Relaxed surfaces of MoMnO4 (C2/m)

Miller indices refer to the conventional cell with roughly a = 10.5 Å, b = 9.5 Å, c = 7.2 Å, beta = 106.3°. A slab's termination, or an adsorbate's site, needn't be the most stable one. Unless it was free, the lattice is the bulk crystal's, which may come from another functional.

A (110) slab with H2O added as an adsorbate (H2Mn16Mo16O65), relaxed in r2SCAN+U with the first 28 atoms held:
99
Lattice="8.9697 0 0 0.1161 11.1041 0 0 0 26.8993" pbc="T T F"
O 5.103 4.965 6.255
O 0.669 10.529 6.27
O 2.029 2.088 6.425
O 2.158 4.869 6.388
O 6.568 7.64 6.434
O 6.703 10.419 6.384
O 8.075 1.968 6.482
O 3.656 7.508 6.503
O 5.23 1.896 6.622
O 7.907 5.048 6.62
O 0.807 7.459 6.575
O 3.477 10.591 6.611
Mn 3.764 3.396 6.676
Mn 8.307 8.948 6.674
Mn 0.429 3.572 6.774
Mn 4.973 9.123 6.78
Mo 1.875 0.348 6.982
Mo 6.693 1.018 7.039
Mo 6.412 5.896 6.981
Mo 2.254 6.575 7.035
O 1.598 0.418 8.711
O 3.924 3.361 8.739
O 6.121 5.953 8.709
O 8.513 8.894 8.735
O 6.857 0.833 8.771
O 0.373 3.925 8.814
O 2.376 6.406 8.772
O 4.919 9.488 8.819
Mo 4.15 3.124 10.456
Mo 8.941 3.826 10.511
Mo 8.701 8.676 10.458
Mo 4.519 9.378 10.516
Mn 1.438 0.592 10.812
O 8.795 2.052 10.821
O 5.61 2.252 10.821
O 7.408 4.605 10.807
Mn 5.985 6.152 10.806
Mn 2.643 6.306 10.841
O 4.365 7.598 10.807
O 1.176 7.788 10.835
O 2.985 10.151 10.804
Mn 7.074 0.759 10.851
O 2.791 2.185 11.066
O 7.321 7.757 11.056
O 4.263 4.778 11.248
O 8.805 10.337 11.236
O 1.245 4.774 11.366
O 5.79 10.335 11.37
O 1.284 0.867 13.048
O 5.845 6.407 13.041
O 7.238 0.863 13.171
O 2.814 6.416 13.163
O 8.692 3.463 13.338
O 4.285 9.01 13.296
O 8.657 6.603 13.518
O 1.466 8.958 13.542
O 4.098 1.032 13.553
O 2.705 3.585 13.569
Mn 4.435 4.881 13.551
Mn 1.098 5.041 13.581
O 7.252 9.131 13.619
Mn 8.971 10.442 13.573
Mn 5.641 10.596 13.584
O 5.894 3.39 13.786
Mo 2.574 1.81 13.884
Mo 7.129 7.347 13.89
Mo 2.92 8.085 13.92
Mo 7.376 2.498 14.004
O 2.225 1.714 15.593
O 4.43 4.919 15.628
O 6.794 7.186 15.601
O 3.138 7.901 15.644
O 0.32 10.319 15.636
O 7.712 2.19 15.688
O 0.844 5.29 15.665
O 5.51 10.821 15.684
Mo 4.791 4.663 17.322
Mo 0.689 5.315 17.408
Mo 0.436 10.159 17.373
Mo 5.218 10.839 17.413
O 6.315 3.828 17.541
Mn 2.154 2.069 17.629
Mn 6.703 7.609 17.631
Mn 3.363 7.803 17.696
O 3.599 0.553 17.803
Mn 7.804 2.261 17.776
O 1.866 9.251 17.85
O 0.594 3.572 17.936
O 8.215 6.182 17.926
O 5.087 9.092 17.946
O 7.983 9.253 17.905
O 0.433 0.755 18.017
O 3.535 3.618 18.004
O 4.97 6.335 18.047
O 2.088 6.176 18.05
O 6.387 0.666 18.179
H 6.633 1.895 20.011
O 7.355 2.537 19.989
H 6.942 3.4 20.098

A (110) slab with NH3 added as an adsorbate (H3Mn16Mo16NO64), relaxed in r2SCAN+U with the first 28 atoms held:
100
Lattice="8.9697 0 0 0.1161 11.1041 0 0 0 26.8993" pbc="T T F"
O 5.103 4.965 6.255
O 0.669 10.529 6.27
O 2.029 2.088 6.425
O 2.158 4.869 6.388
O 6.568 7.64 6.434
O 6.703 10.419 6.384
O 8.075 1.968 6.482
O 3.656 7.508 6.503
O 5.23 1.896 6.622
O 7.907 5.048 6.62
O 0.807 7.459 6.575
O 3.477 10.591 6.611
Mn 3.764 3.396 6.676
Mn 8.307 8.948 6.674
Mn 0.429 3.572 6.774
Mn 4.973 9.123 6.78
Mo 1.875 0.348 6.982
Mo 6.693 1.018 7.039
Mo 6.412 5.896 6.981
Mo 2.254 6.575 7.035
O 1.598 0.418 8.711
O 3.924 3.361 8.739
O 6.121 5.953 8.709
O 8.513 8.894 8.735
O 6.857 0.833 8.771
O 0.373 3.925 8.814
O 2.376 6.406 8.772
O 4.919 9.488 8.819
Mo 4.149 3.123 10.456
Mo 8.942 3.824 10.511
Mo 8.701 8.677 10.459
Mo 4.523 9.375 10.516
Mn 1.439 0.589 10.812
Mn 7.079 0.763 10.848
O 8.799 2.047 10.812
O 5.608 2.25 10.824
O 7.41 4.605 10.802
Mn 5.988 6.152 10.807
Mn 2.648 6.307 10.834
O 4.372 7.591 10.791
O 1.178 7.793 10.839
O 2.988 10.153 10.795
O 2.786 2.188 11.066
O 7.323 7.757 11.058
O 8.808 10.335 11.244
O 4.271 4.772 11.256
O 1.254 4.774 11.355
O 5.803 10.336 11.354
O 1.284 0.868 13.061
O 2.814 6.42 13.142
O 5.841 6.411 13.061
O 7.241 0.871 13.177
O 4.268 9.028 13.219
O 8.678 3.482 13.289
O 4.115 1.043 13.479
O 8.661 6.603 13.487
O 2.704 3.581 13.575
Mn 4.44 4.874 13.558
Mn 1.102 5.043 13.559
O 1.463 8.955 13.592
O 7.247 9.129 13.626
Mn 8.97 10.444 13.591
Mn 5.643 10.596 13.555
Mo 2.598 1.802 13.871
O 5.903 3.388 13.868
Mo 7.142 7.344 13.895
Mo 2.938 8.087 13.896
Mo 7.401 2.503 14.011
O 2.311 1.672 15.591
O 4.368 4.957 15.631
O 0.851 5.306 15.638
O 6.849 7.174 15.614
O 3.234 7.898 15.606
O 5.43 10.814 15.638
O 7.83 2.188 15.673
O 0.272 10.331 15.664
Mo 4.814 4.667 17.301
O 6.343 3.827 17.41
Mo 0.742 5.313 17.385
Mo 0.476 10.155 17.393
Mo 5.239 10.829 17.381
Mn 2.214 2.056 17.618
Mn 6.767 7.595 17.645
Mn 3.431 7.799 17.657
Mn 7.821 2.257 17.77
O 1.942 9.264 17.786
O 3.656 0.563 17.869
O 0.682 3.572 17.907
O 5.15 9.081 17.919
O 3.598 3.607 18.029
O 8.268 6.148 17.954
O 2.15 6.179 18.007
O 8.078 9.204 17.987
O 6.472 0.621 18.061
O 0.497 0.744 18.056
O 5.032 6.323 18.052
N 7.563 2.722 19.95
H 7.376 3.71 20.076
H 6.771 2.202 20.31
H 8.374 2.484 20.508
